Relaxed structures: C2/c GdNbO4(110) on I4/mmm Ca4Bi2O(001)

3 cells of GdNbO4(110) on 4 of Ca4Bi2O(001), with [1-12] along [1-10]; the film is strained by +0.2% and −4.8% in the plane and +2.3% along its normal. The learned potential PET-MAD placed the film on the substrate, for up to three pairs of terminations. DFT then relaxed up to 6 Å on each side of the interface, with the rest of the substrate held and the rest of the film rigid, and the same atoms of each slab alone.

The interface (24 Bi, 48 Ca, 24 Gd, 24 Nb and 108 O atoms), relaxed in r2SCAN+rVV10:
228
Lattice="4.7218 4.7218 0 -9.4436 9.4436 0 0 0 56" pbc="T T F"
Ca -0.003 4.722 6.762
Ca 4.719 4.722 6.762
Ca -4.724 9.444 6.762
Ca -0.003 9.444 6.762
Bi 2.355 2.361 6.905
Bi -2.367 7.083 6.905
Bi 2.355 7.083 6.905
Bi -2.367 11.805 6.905
O -0.001 4.72 9.223
O 4.721 4.72 9.223
O -4.723 9.442 9.223
O -0.001 9.442 9.223
Ca -0.001 2.36 9.288
Ca -2.363 4.721 9.287
Ca 2.358 4.721 9.287
Ca -4.722 7.082 9.288
Ca -0.001 7.082 9.288
Ca -7.085 9.443 9.287
Ca -2.363 9.443 9.287
Ca -4.722 11.803 9.288
Bi -2.361 2.361 11.606
Bi 2.361 2.361 11.606
Bi -7.083 7.083 11.606
Bi -2.361 7.083 11.606
Ca 0 0 11.978
Ca -4.722 4.722 11.978
Ca 0 4.722 11.978
Ca -4.722 9.444 11.978
Ca -2.361 2.361 14.835
Ca 2.361 2.361 14.835
Ca -7.083 7.083 14.835
Ca -2.361 7.083 14.835
Bi 0 0 15.207
Bi -4.722 4.722 15.207
Bi 0 4.722 15.207
Bi -4.722 9.444 15.207
O -2.361 2.361 17.523
Ca 0 2.361 17.523
O 2.361 2.361 17.523
Ca -2.361 4.722 17.523
Ca 2.361 4.722 17.523
O -7.083 7.083 17.523
Ca -4.722 7.083 17.523
O -2.361 7.083 17.523
Ca 0 7.083 17.523
Ca -7.083 9.444 17.523
Ca -2.361 9.444 17.523
Ca -4.722 11.805 17.523
Bi 0 0 19.839
Bi -4.722 4.722 19.839
Bi 0 4.722 19.839
Bi -4.722 9.444 19.839
Ca -2.361 2.361 20.211
Ca 2.361 2.361 20.211
Ca -7.083 7.083 20.211
Ca -2.361 7.083 20.211
Ca 0 0 23.069
Ca -4.722 4.722 23.069
Ca 0 4.722 23.069
Ca -4.722 9.444 23.069
Bi -2.361 2.361 23.44
Bi 2.361 2.361 23.44
Bi -7.083 7.083 23.44
Bi -2.361 7.083 23.44
O 0.019 4.776 25.413
O -4.699 4.723 25.459
Ca 0.001 2.453 25.74
Ca 2.295 4.762 25.695
Ca -4.695 7.023 25.715
Ca -7.118 9.425 25.692
Ca -2.306 9.416 25.716
Ca -4.772 11.742 25.672
Ca -2.303 4.776 25.774
Ca 0.068 7.129 25.821
O -4.753 9.413 25.797
O -4.766 14.11 25.804
Bi -2.418 11.791 27.977
Bi 2.258 2.259 28.111
Bi -2.338 7.196 28.078
Ca -4.853 14 28.131
Bi -2.043 2.641 28.169
Ca -4.803 9.394 28.322
Ca -4.808 5.129 29.458
Ca 1.262 5.092 29.564
O 3.455 4.626 30.586
O -4.458 9.444 30.632
O -3.017 4.759 30.837
Gd -0.034 1.935 30.926
Gd -1.739 6.695 31.034
Gd -3.165 11.433 30.991
O -5.606 6.548 31.278
O 0.556 6.506 31.317
O -7.259 11.253 31.55
O 0.826 3.977 31.55
O -0.752 8.698 31.595
O -7.017 8.655 31.723
Nb -3.363 3.413 32.038
Nb 2.987 3.444 31.999
Nb -4.954 8.252 31.958
O -1.651 2.715 32.285
O -4.789 12.173 32.346
O -3.273 7.506 32.382
O 0.162 0.838 32.897
O -2.926 10.334 32.91
O -1.39 5.572 32.959
Nb 0.356 5.006 33.148
Nb -1.2 9.732 33.185
Nb -7.512 9.774 33.218
O -3.8 4.41 33.634
O 2.49 4.431 33.578
O -5.343 9.175 33.612
O 1.087 6.56 33.992
O -5.215 6.534 34.065
O -6.755 11.252 34.148
Gd -1.331 1.746 34.427
O 0.044 3.651 34.381
O -7.845 8.405 34.447
O -1.542 8.386 34.416
Gd -2.928 6.476 34.453
Gd -4.467 11.198 34.46
O 0.476 1.243 35.748
O -1.076 5.954 35.746
Gd -6.024 7.907 35.741
Gd 0.271 7.894 35.746
Gd 1.846 3.18 35.755
O -2.65 10.678 35.753
O -2.148 3.066 36.209
O -3.722 7.788 36.209
O -5.296 12.51 36.209
O -3.54 5.21 36.521
O 2.756 5.21 36.521
O -5.114 9.932 36.521
Nb -1.375 4.639 37.008
Nb -9.245 9.361 37.008
Nb -2.949 9.361 37.008
O 0.334 4.003 37.288
O -7.536 8.725 37.288
O -1.24 8.725 37.288
O 2.135 2.138 37.805
O -5.734 6.859 37.805
O 0.561 6.859 37.805
Nb -4.023 6.223 38.082
Nb 2.273 6.223 38.082
Nb -5.597 10.945 38.082
O -0.285 0.928 38.569
O -1.859 5.65 38.569
O -3.433 10.372 38.569
O -1.677 3.072 38.888
O -3.251 7.794 38.888
O -4.825 12.516 38.888
Gd 0.632 2.953 39.339
O -4.278 4.877 39.333
O 2.017 4.877 39.333
Gd -7.237 7.675 39.339
Gd -0.941 7.675 39.339
O -5.852 9.599 39.333
O 2.429 2.455 40.65
Gd -2.481 4.376 40.644
Gd 3.814 4.376 40.644
O -5.441 7.177 40.65
O 0.855 7.177 40.65
Gd -4.055 9.098 40.644
O -0.17 4.256 41.101
O -8.039 8.978 41.101
O -1.744 8.977 41.101
O 0.012 1.678 41.412
O -1.562 6.399 41.412
O -3.136 11.121 41.412
Nb -5.693 5.829 41.899
Nb 0.603 5.829 41.899
Nb -7.267 10.551 41.899
O -3.984 5.193 42.179
O 2.312 5.193 42.179
O -5.558 9.915 42.179
O -2.183 3.327 42.696
O -3.756 8.049 42.696
O -5.331 12.771 42.696
Nb -0.471 2.691 42.974
Nb -2.045 7.413 42.974
Nb -3.619 12.134 42.974
O 1.693 2.118 43.461
O -6.176 6.839 43.461
O 0.119 6.839 43.461
O 0.301 4.261 43.779
O -7.569 8.983 43.779
O -1.273 8.983 43.779
O -0.739 1.351 44.217
Gd -3.706 4.16 44.193
Gd 2.589 4.16 44.193
O -2.313 6.073 44.217
Gd -5.28 8.882 44.193
O -3.887 10.795 44.217
O -1.893 3.661 45.484
Gd -0.491 5.551 45.514
O -3.467 8.383 45.484
Gd -8.36 10.273 45.514
Gd -2.065 10.273 45.514
O -5.041 13.104 45.484
O -4.532 5.493 45.828
O 1.764 5.493 45.828
O -6.106 10.215 45.828
O 1.931 2.838 46.39
O -5.939 7.56 46.39
O 0.357 7.56 46.39
Nb -2.241 2.304 46.675
Nb -3.814 7.026 46.675
Nb -5.389 11.748 46.675
O -0.529 1.59 47.001
O -2.103 6.311 47.001
O -3.676 11.033 47.001
O -0.152 4.528 47.618
O -8.022 9.249 47.618
O -1.726 9.249 47.618
Nb 1.484 3.695 48.108
Nb -6.385 8.416 48.108
Nb -0.09 8.416 48.108
O -2.648 3.204 48.295
O -4.222 7.925 48.295
O -5.796 12.647 48.295
Gd -0.249 0.561 48.822
Gd -1.823 5.283 48.822
Gd -3.397 10.005 48.822
O -4.035 5.229 48.854
O 2.261 5.229 48.854
O -5.609 9.951 48.854
O 0.846 2.487 49.341
O -7.023 7.209 49.341
O -0.728 7.209 49.341

The strained slab of C2/c GdNbO4(110) alone (24 Gd, 24 Nb and 96 O atoms), relaxed in r2SCAN+rVV10:
144
Lattice="4.7218 4.7218 0 -9.4436 9.4436 0 0 0 32" pbc="T T F"
O -2.737 4.692 6.607
O 3.558 4.692 6.607
O -4.313 9.414 6.608
Gd -0.04 1.943 7.079
Gd -1.613 6.665 7.078
Gd -3.188 11.386 7.079
O -5.673 6.643 7.236
O 0.624 6.645 7.232
O -7.247 11.367 7.233
O 0.831 4.016 7.637
O -7.039 8.738 7.637
O -0.743 8.738 7.636
Nb -3.34 3.526 7.891
Nb 2.956 3.526 7.892
Nb -4.914 8.247 7.894
O -1.666 2.742 8.333
O -3.24 7.463 8.332
O -4.815 12.185 8.333
O 0.241 0.931 8.934
O -1.332 5.653 8.934
O -2.907 10.374 8.935
Nb 0.412 4.999 9.214
Nb -7.458 9.721 9.214
Nb -1.161 9.721 9.213
O -3.774 4.452 9.566
O 2.521 4.452 9.567
O -5.349 9.174 9.568
O -5.19 6.54 10.079
O 1.106 6.54 10.079
O -6.764 11.262 10.079
Gd -1.339 1.751 10.447
O 0.042 3.671 10.442
Gd -2.913 6.473 10.447
O -7.828 8.393 10.442
O -1.531 8.394 10.441
Gd -4.487 11.194 10.447
O 0.489 1.225 11.76
Gd 1.86 3.154 11.761
O -1.084 5.947 11.76
Gd -6.01 7.876 11.761
Gd 0.286 7.876 11.761
O -2.658 10.669 11.76
O -2.139 3.047 12.215
O -3.713 7.769 12.215
O -5.287 12.49 12.215
O -3.532 5.191 12.527
O 2.764 5.191 12.527
O -5.106 9.912 12.527
Nb -1.367 4.62 13.014
Nb -9.237 9.342 13.014
Nb -2.941 9.342 13.014
O 0.342 3.984 13.294
O -7.527 8.706 13.294
O -1.232 8.706 13.294
O -5.726 6.84 13.811
O 0.569 6.84 13.811
O -7.3 11.562 13.811
Nb -4.015 6.204 14.088
Nb 2.281 6.204 14.088
Nb -5.589 10.926 14.088
O -0.277 0.909 14.576
O -1.851 5.631 14.576
O -3.425 10.352 14.576
O -1.669 3.053 14.894
O -3.243 7.774 14.894
O -4.817 12.496 14.894
Gd 0.641 2.934 15.345
O -4.27 4.858 15.339
O 2.025 4.858 15.339
Gd -7.229 7.655 15.345
Gd -0.933 7.655 15.345
O -5.844 9.58 15.339
O 2.437 2.436 16.656
Gd -2.473 4.357 16.651
Gd 3.822 4.357 16.651
O -5.433 7.158 16.656
O 0.863 7.158 16.656
Gd -4.047 9.079 16.651
O -0.162 4.236 17.107
O -8.031 8.958 17.107
O -1.735 8.958 17.107
O 0.02 1.658 17.419
O -1.554 6.38 17.419
O -3.128 11.102 17.419
Nb -5.685 5.81 17.905
Nb 0.611 5.81 17.905
Nb -7.259 10.532 17.905
O -3.976 5.174 18.185
O 2.32 5.174 18.185
O -5.55 9.896 18.185
O -2.175 3.308 18.703
O -3.748 8.03 18.703
O -5.322 12.752 18.703
Nb -0.463 2.672 18.98
Nb -2.037 7.393 18.98
Nb -3.611 12.115 18.98
O 1.701 2.098 19.467
O -6.168 6.82 19.467
O 0.127 6.82 19.467
O 0.309 4.242 19.785
O -7.561 8.964 19.785
O -1.265 8.964 19.785
O -0.731 1.332 20.223
Gd -3.698 4.141 20.199
Gd 2.597 4.14 20.199
O -2.305 6.054 20.223
Gd -5.272 8.862 20.199
O -3.879 10.776 20.223
O -1.885 3.642 21.49
Gd -0.482 5.532 21.52
O -3.459 8.363 21.49
Gd -8.352 10.254 21.52
Gd -2.056 10.253 21.52
O -5.033 13.085 21.49
O -4.524 5.474 21.834
O 1.772 5.474 21.834
O -6.098 10.196 21.834
O 1.939 2.819 22.396
O -5.93 7.541 22.396
O 0.365 7.541 22.396
Nb -2.233 2.285 22.681
Nb -3.806 7.007 22.681
Nb -5.38 11.728 22.681
O -0.52 1.57 23.008
O -2.094 6.292 23.008
O -3.668 11.014 23.008
O -0.144 4.508 23.624
O -8.014 9.23 23.624
O -1.718 9.23 23.624
Nb 1.492 3.675 24.114
Nb -6.377 8.397 24.114
Nb -0.082 8.397 24.114
O -2.64 3.184 24.301
O -4.214 7.906 24.301
O -5.788 12.628 24.301
Gd -0.241 0.542 24.828
Gd -1.815 5.264 24.828
Gd -3.389 9.986 24.828
O -4.027 5.21 24.86
O 2.269 5.21 24.86
O -5.601 9.931 24.86
O 0.854 2.468 25.347
O -7.015 7.189 25.347
O -0.72 7.189 25.347
